Relaxed structures from a DFT study of SnCl4 adsorbed on Ru(0001), with a quarter layer of O in hcp hollows (2×2)

They can include metastable forms and reference structures, such as a clean host or a free molecule. Learned potentials proposed many of the starting structures, and made any amorphous part.

A slab (Cl4O4Ru64Sn), relaxed in r2SCAN+rVV10 with the first 32 atoms held:
73
Lattice="10.788 0 0 -5.394 9.3427 0 0 0 28" pbc="T T F"
Ru 0 1.557 5
Ru 2.697 1.557 5
Ru 5.394 1.557 5
Ru 8.091 1.557 5
Ru -1.349 3.893 5
Ru 1.349 3.893 5
Ru 4.045 3.893 5
Ru 6.743 3.893 5
Ru -2.697 6.229 5
Ru 0 6.229 5
Ru 2.697 6.229 5
Ru 5.394 6.229 5
Ru -4.045 8.564 5
Ru -1.349 8.564 5
Ru 1.349 8.564 5
Ru 4.045 8.564 5
Ru 1.349 0.779 7.126
Ru 4.045 0.779 7.126
Ru 6.743 0.779 7.126
Ru 9.44 0.779 7.126
Ru 0 3.114 7.126
Ru 2.697 3.114 7.126
Ru 5.394 3.114 7.126
Ru 8.091 3.114 7.126
Ru -1.349 5.45 7.126
Ru 1.349 5.45 7.126
Ru 4.045 5.45 7.126
Ru 6.743 5.45 7.126
Ru -2.697 7.786 7.126
Ru 0 7.786 7.126
Ru 2.697 7.786 7.126
Ru 5.394 7.786 7.126
Ru 0.004 1.55 9.204
Ru 5.396 1.556 9.218
Ru -2.691 6.226 9.224
Ru 2.706 6.23 9.203
Ru 2.699 1.538 9.28
Ru 8.095 1.537 9.274
Ru -1.331 3.902 9.257
Ru 1.334 3.901 9.267
Ru 4.063 3.902 9.28
Ru 6.727 3.899 9.272
Ru 0.001 6.21 9.256
Ru 5.4 6.205 9.275
Ru -4.022 8.571 9.276
Ru -1.362 8.576 9.272
Ru 1.368 8.572 9.273
Ru 4.03 8.573 9.269
Ru 9.368 0.719 11.348
Ru -0.019 3.127 11.343
Ru 2.698 3.114 11.329
Ru 8.09 3.11 11.312
Ru -1.289 5.417 11.337
Ru 1.331 5.462 11.34
Ru 0.003 7.79 11.312
Ru 5.395 7.786 11.276
Ru 2.713 7.877 11.348
Ru 1.431 0.714 11.351
Ru 3.959 0.735 11.351
Ru 6.83 0.728 11.357
Ru 5.389 3.213 11.351
Ru 4.142 5.412 11.351
Ru 6.657 5.409 11.351
Ru -2.704 7.881 11.351
O 5.384 1.564 12.447
O 0.008 1.453 12.504
O -2.716 6.239 12.464
O 2.791 6.274 12.505
Cl 7.993 3.106 13.628
Sn 0.419 4.439 13.595
Cl -0.047 7.875 13.628
Cl 2.651 3.139 13.781
Cl 0.021 4.674 15.849

A slab (Cl4O4Ru64Sn), relaxed in r2SCAN+rVV10 with the first 32 atoms held:
73
Lattice="10.788 0 0 -5.394 9.3427 0 0 0 28" pbc="T T F"
Ru 0 1.557 5
Ru 2.697 1.557 5
Ru 5.394 1.557 5
Ru 8.091 1.557 5
Ru -1.349 3.893 5
Ru 1.349 3.893 5
Ru 4.045 3.893 5
Ru 6.743 3.893 5
Ru -2.697 6.229 5
Ru 0 6.229 5
Ru 2.697 6.229 5
Ru 5.394 6.229 5
Ru -4.045 8.564 5
Ru -1.349 8.564 5
Ru 1.349 8.564 5
Ru 4.045 8.564 5
Ru 1.349 0.779 7.126
Ru 4.045 0.779 7.126
Ru 6.743 0.779 7.126
Ru 9.44 0.779 7.126
Ru 0 3.114 7.126
Ru 2.697 3.114 7.126
Ru 5.394 3.114 7.126
Ru 8.091 3.114 7.126
Ru -1.349 5.45 7.126
Ru 1.349 5.45 7.126
Ru 4.045 5.45 7.126
Ru 6.743 5.45 7.126
Ru -2.697 7.786 7.126
Ru 0 7.786 7.126
Ru 2.697 7.786 7.126
Ru 5.394 7.786 7.126
Ru 0.008 1.558 9.204
Ru 5.4 1.554 9.224
Ru -2.695 6.228 9.219
Ru 2.7 6.221 9.203
Ru 2.704 1.533 9.276
Ru 8.093 1.538 9.257
Ru -1.329 3.9 9.273
Ru 1.333 3.902 9.269
Ru 4.069 3.899 9.276
Ru 6.729 3.904 9.272
Ru 0.003 6.208 9.273
Ru 5.395 6.209 9.28
Ru -4.028 8.573 9.28
Ru -1.365 8.571 9.272
Ru 1.366 8.572 9.257
Ru 4.031 8.573 9.267
Ru 6.802 0.745 11.337
Ru 9.42 0.791 11.343
Ru 2.697 3.114 11.276
Ru 8.094 3.118 11.312
Ru 0.015 3.206 11.348
Ru 1.277 5.391 11.348
Ru -0.002 7.781 11.313
Ru 2.677 7.796 11.342
Ru 5.394 7.785 11.33
Ru 1.445 0.741 11.351
Ru 3.96 0.738 11.352
Ru 5.386 3.209 11.351
Ru -1.262 5.4 11.356
Ru 4.127 5.385 11.351
Ru 6.655 5.405 11.351
Ru -2.702 7.884 11.351
O -2.707 6.234 12.447
O 0.095 1.604 12.505
O 5.375 1.568 12.465
O 2.704 6.123 12.505
Cl 8.044 3.203 13.628
Cl -0.095 7.78 13.629
Sn 3.11 9.103 13.595
Cl 5.345 7.812 13.784
Cl 2.716 9.33 15.851

A slab (Cl4O4Ru64Sn), relaxed in r2SCAN+rVV10 with the first 32 atoms held:
73
Lattice="10.788 0 0 -5.394 9.3427 0 0 0 28" pbc="T T F"
Ru 0 1.557 5
Ru 2.697 1.557 5
Ru 5.394 1.557 5
Ru 8.091 1.557 5
Ru -1.349 3.893 5
Ru 1.349 3.893 5
Ru 4.045 3.893 5
Ru 6.743 3.893 5
Ru -2.697 6.229 5
Ru 0 6.229 5
Ru 2.697 6.229 5
Ru 5.394 6.229 5
Ru -4.045 8.564 5
Ru -1.349 8.564 5
Ru 1.349 8.564 5
Ru 4.045 8.564 5
Ru 1.349 0.779 7.126
Ru 4.045 0.779 7.126
Ru 6.743 0.779 7.126
Ru 9.44 0.779 7.126
Ru 0 3.114 7.126
Ru 2.697 3.114 7.126
Ru 5.394 3.114 7.126
Ru 8.091 3.114 7.126
Ru -1.349 5.45 7.126
Ru 1.349 5.45 7.126
Ru 4.045 5.45 7.126
Ru 6.743 5.45 7.126
Ru -2.697 7.786 7.126
Ru 0 7.786 7.126
Ru 2.697 7.786 7.126
Ru 5.394 7.786 7.126
Ru 0.008 1.558 9.204
Ru 5.4 1.554 9.224
Ru -2.695 6.228 9.219
Ru 2.7 6.221 9.204
Ru 2.704 1.534 9.276
Ru 8.093 1.538 9.257
Ru -1.329 3.9 9.273
Ru 1.333 3.902 9.269
Ru 4.07 3.899 9.276
Ru 6.729 3.904 9.272
Ru 0.003 6.208 9.273
Ru 5.395 6.209 9.28
Ru -4.028 8.573 9.28
Ru -1.365 8.571 9.272
Ru 1.366 8.572 9.257
Ru 4.031 8.573 9.267
Ru 6.802 0.745 11.337
Ru 9.421 0.791 11.343
Ru 2.697 3.115 11.276
Ru 8.094 3.118 11.312
Ru 0.016 3.206 11.348
Ru 1.277 5.391 11.348
Ru -0.001 7.782 11.313
Ru 2.677 7.796 11.342
Ru 5.394 7.786 11.33
Ru 1.446 0.741 11.351
Ru 3.96 0.738 11.352
Ru 5.387 3.21 11.352
Ru -1.261 5.4 11.356
Ru 4.127 5.385 11.351
Ru 6.655 5.406 11.351
Ru -2.702 7.884 11.351
O -2.707 6.235 12.447
O 0.095 1.604 12.505
O 5.375 1.568 12.465
O 2.704 6.123 12.505
Cl 8.045 3.205 13.628
Cl -0.092 7.782 13.63
Sn 3.111 9.103 13.596
Cl 5.346 7.814 13.784
Cl 8.114 0.003 15.85

A slab (Cl4O4Ru64Sn), relaxed in r2SCAN+rVV10 with the first 32 atoms held:
73
Lattice="10.788 0 0 -5.394 9.3427 0 0 0 28" pbc="T T F"
Ru 0 1.557 5
Ru 2.697 1.557 5
Ru 5.394 1.557 5
Ru 8.091 1.557 5
Ru -1.349 3.893 5
Ru 1.349 3.893 5
Ru 4.045 3.893 5
Ru 6.743 3.893 5
Ru -2.697 6.229 5
Ru 0 6.229 5
Ru 2.697 6.229 5
Ru 5.394 6.229 5
Ru -4.045 8.564 5
Ru -1.349 8.564 5
Ru 1.349 8.564 5
Ru 4.045 8.564 5
Ru 1.349 0.779 7.126
Ru 4.045 0.779 7.126
Ru 6.743 0.779 7.126
Ru 9.44 0.779 7.126
Ru 0 3.114 7.126
Ru 2.697 3.114 7.126
Ru 5.394 3.114 7.126
Ru 8.091 3.114 7.126
Ru -1.349 5.45 7.126
Ru 1.349 5.45 7.126
Ru 4.045 5.45 7.126
Ru 6.743 5.45 7.126
Ru -2.697 7.786 7.126
Ru 0 7.786 7.126
Ru 2.697 7.786 7.126
Ru 5.394 7.786 7.126
Ru 0.005 1.554 9.213
Ru 5.398 1.554 9.219
Ru -2.693 6.219 9.199
Ru 2.702 6.229 9.22
Ru 2.7 1.537 9.258
Ru 8.094 1.533 9.279
Ru -1.328 3.899 9.275
Ru 1.334 3.906 9.271
Ru 4.064 3.904 9.271
Ru 6.727 3.901 9.271
Ru 0.006 6.207 9.279
Ru 5.398 6.209 9.279
Ru -4.033 8.574 9.259
Ru -1.357 8.576 9.256
Ru 1.37 8.571 9.278
Ru 4.031 8.572 9.28
Ru 1.401 0.769 11.341
Ru 3.995 0.767 11.338
Ru 2.699 3.123 11.311
Ru 8.093 3.114 11.279
Ru -0.01 3.205 11.349
Ru 5.402 3.206 11.348
Ru 6.665 5.386 11.349
Ru -2.694 7.781 11.306
Ru -0.007 7.787 11.324
Ru 5.404 7.785 11.329
Ru 6.837 0.735 11.357
Ru 9.353 0.739 11.354
Ru -1.265 5.383 11.351
Ru 1.267 5.409 11.357
Ru 4.132 5.407 11.358
Ru 2.699 7.882 11.354
O -0.045 1.582 12.486
O 5.438 1.577 12.477
O -2.693 6.122 12.498
O 2.702 6.246 12.461
Cl 2.72 3.237 13.623
Sn -2.787 9.054 13.609
Cl -0.163 7.874 13.703
Cl 5.561 7.859 13.742
Cl 2.682 0.086 15.88

A slab (Cl4O4Ru64Sn), relaxed in r2SCAN+rVV10 with the first 32 atoms held:
73
Lattice="10.788 0 0 -5.394 9.3427 0 0 0 28" pbc="T T F"
Ru 0 1.557 5
Ru 2.697 1.557 5
Ru 5.394 1.557 5
Ru 8.091 1.557 5
Ru -1.349 3.893 5
Ru 1.349 3.893 5
Ru 4.045 3.893 5
Ru 6.743 3.893 5
Ru -2.697 6.229 5
Ru 0 6.229 5
Ru 2.697 6.229 5
Ru 5.394 6.229 5
Ru -4.045 8.564 5
Ru -1.349 8.564 5
Ru 1.349 8.564 5
Ru 4.045 8.564 5
Ru 1.349 0.779 7.126
Ru 4.045 0.779 7.126
Ru 6.743 0.779 7.126
Ru 9.44 0.779 7.126
Ru 0 3.114 7.126
Ru 2.697 3.114 7.126
Ru 5.394 3.114 7.126
Ru 8.091 3.114 7.126
Ru -1.349 5.45 7.126
Ru 1.349 5.45 7.126
Ru 4.045 5.45 7.126
Ru 6.743 5.45 7.126
Ru -2.697 7.786 7.126
Ru 0 7.786 7.126
Ru 2.697 7.786 7.126
Ru 5.394 7.786 7.126
Ru 0.006 1.554 9.224
Ru 5.402 1.558 9.204
Ru -2.693 6.221 9.203
Ru 2.699 6.228 9.219
Ru 2.699 1.538 9.257
Ru 8.098 1.534 9.276
Ru -1.324 3.899 9.276
Ru 1.335 3.904 9.272
Ru 4.065 3.901 9.273
Ru 6.727 3.902 9.268
Ru 0.002 6.209 9.28
Ru 5.398 6.208 9.273
Ru -4.028 8.572 9.257
Ru -1.363 8.573 9.267
Ru 1.366 8.573 9.28
Ru 4.03 8.571 9.272
Ru 1.407 0.745 11.338
Ru 4.026 0.79 11.342
Ru 2.7 3.118 11.312
Ru 8.091 3.114 11.276
Ru 5.41 3.206 11.348
Ru 6.671 5.391 11.348
Ru -2.717 7.796 11.341
Ru 0 7.786 11.33
Ru 5.393 7.781 11.313
Ru 6.84 0.741 11.351
Ru 9.353 0.737 11.352
Ru -0.007 3.21 11.352
Ru -1.267 5.385 11.351
Ru 1.261 5.405 11.351
Ru 4.133 5.4 11.356
Ru 2.692 7.883 11.351
O 2.688 6.234 12.448
O -0.02 1.568 12.465
O 5.487 1.603 12.504
O -2.689 6.124 12.505
Cl 2.651 3.193 13.629
Cl 5.308 7.782 13.631
Sn -2.298 9.105 13.597
Cl -0.054 7.821 13.782
Cl -2.672 9.332 15.856

A slab (Cl4O4Ru64Sn), relaxed in rev-vdW-DF2 with the first 32 atoms held:
73
Lattice="10.8452 0 0 -5.4226 9.3922 0 0 0 28.1484" pbc="T T F"
Ru 0 1.565 5.027
Ru 2.711 1.565 5.027
Ru 5.423 1.565 5.027
Ru 8.134 1.565 5.027
Ru -1.356 3.914 5.027
Ru 1.356 3.914 5.027
Ru 4.066 3.914 5.027
Ru 6.779 3.914 5.027
Ru -2.711 6.262 5.027
Ru 0 6.262 5.027
Ru 2.711 6.262 5.027
Ru 5.423 6.262 5.027
Ru -4.066 8.609 5.027
Ru -1.356 8.609 5.027
Ru 1.356 8.609 5.027
Ru 4.066 8.609 5.027
Ru 1.356 0.783 7.164
Ru 4.066 0.783 7.164
Ru 6.779 0.783 7.164
Ru 9.49 0.783 7.164
Ru 0 3.131 7.164
Ru 2.711 3.131 7.164
Ru 5.423 3.131 7.164
Ru 8.134 3.131 7.164
Ru -1.356 5.479 7.164
Ru 1.356 5.479 7.164
Ru 4.066 5.479 7.164
Ru 6.779 5.479 7.164
Ru -2.711 7.827 7.164
Ru 0 7.827 7.164
Ru 2.711 7.827 7.164
Ru 5.423 7.827 7.164
Ru 8.135 1.549 9.307
Ru 0.012 1.558 9.261
Ru 2.734 1.557 9.312
Ru 5.421 1.567 9.273
Ru -1.341 3.921 9.307
Ru 1.346 3.93 9.31
Ru 4.079 3.925 9.332
Ru 6.764 3.922 9.324
Ru 0.006 6.241 9.323
Ru 5.419 6.245 9.331
Ru -2.713 6.262 9.273
Ru 2.716 6.259 9.26
Ru -4.048 8.594 9.312
Ru -1.375 8.621 9.309
Ru 1.377 8.615 9.324
Ru 4.048 8.609 9.31
Ru 1.443 0.732 11.341
Ru 6.873 0.736 11.4
Ru 9.394 0.719 11.362
Ru 4.01 0.75 11.446
Ru 2.682 3.115 11.393
Ru 8.165 3.113 11.385
Ru 0.007 3.246 11.362
Ru 5.426 3.24 11.403
Ru -1.268 5.421 11.4
Ru 1.278 5.449 11.409
Ru 4.137 5.438 11.419
Ru 6.686 5.421 11.403
Ru -0.005 7.83 11.365
Ru -2.711 7.893 11.446
Ru 2.698 7.909 11.409
Ru 5.422 7.861 11.393
O 5.494 1.631 12.519
O -2.732 6.167 12.519
O 0.003 1.564 12.555
O 2.7 6.268 12.552
Cl -1.222 8.533 13.384
Cl 2.391 2.92 13.828
Cl 8.473 2.936 13.823
Cl 5.445 8.209 13.828
Sn 0.012 1.56 14.638

A slab (Cl4O4Ru64Sn), relaxed in vdW-DF2 with the first 32 atoms held:
73
Lattice="11.1785 0 0 -5.5893 9.6809 0 0 0 29.0136" pbc="T T F"
Ru 0 1.613 5.181
Ru 2.795 1.613 5.181
Ru 5.589 1.613 5.181
Ru 8.384 1.613 5.181
Ru -1.398 4.034 5.181
Ru 1.398 4.034 5.181
Ru 4.191 4.034 5.181
Ru 6.987 4.034 5.181
Ru -2.795 6.455 5.181
Ru 0 6.455 5.181
Ru 2.795 6.455 5.181
Ru 5.589 6.455 5.181
Ru -4.191 8.874 5.181
Ru -1.398 8.874 5.181
Ru 1.398 8.874 5.181
Ru 4.191 8.874 5.181
Ru 1.398 0.807 7.384
Ru 4.191 0.807 7.384
Ru 6.987 0.807 7.384
Ru 9.782 0.807 7.384
Ru 0 3.227 7.384
Ru 2.795 3.227 7.384
Ru 5.589 3.227 7.384
Ru 8.384 3.227 7.384
Ru -1.398 5.647 7.384
Ru 1.398 5.647 7.384
Ru 4.191 5.647 7.384
Ru 6.987 5.647 7.384
Ru -2.795 8.068 7.384
Ru 0 8.068 7.384
Ru 2.795 8.068 7.384
Ru 5.589 8.068 7.384
Ru 0.013 1.606 9.54
Ru 5.587 1.615 9.547
Ru -2.797 6.456 9.547
Ru 2.799 6.452 9.534
Ru 2.82 1.605 9.605
Ru 8.383 1.599 9.597
Ru -1.385 4.042 9.597
Ru 4.203 4.045 9.626
Ru 6.972 4.042 9.615
Ru 1.388 4.052 9.599
Ru 0.008 6.431 9.612
Ru 5.585 6.438 9.626
Ru -4.172 8.857 9.604
Ru -1.418 8.886 9.598
Ru 1.422 8.879 9.612
Ru 4.172 8.873 9.599
Ru 1.506 0.744 11.69
Ru 9.671 0.735 11.709
Ru 7.096 0.751 11.748
Ru 2.761 3.21 11.744
Ru 8.418 3.208 11.735
Ru 0.007 3.359 11.708
Ru -1.295 5.581 11.748
Ru -0.006 8.071 11.708
Ru 5.587 8.105 11.744
Ru 4.119 0.766 11.793
Ru 5.592 3.353 11.756
Ru 1.305 5.609 11.76
Ru 4.275 5.599 11.772
Ru 6.879 5.582 11.756
Ru -2.796 8.151 11.793
Ru 2.782 8.167 11.76
O 5.658 1.676 12.845
O -2.814 6.364 12.845
O 0.007 1.61 12.911
O 2.779 6.463 12.886
Cl -1.146 8.729 13.862
Cl 2.462 3.013 14.29
Cl 8.741 3.022 14.284
Cl 5.61 8.462 14.289
Sn 0.016 1.605 15.051
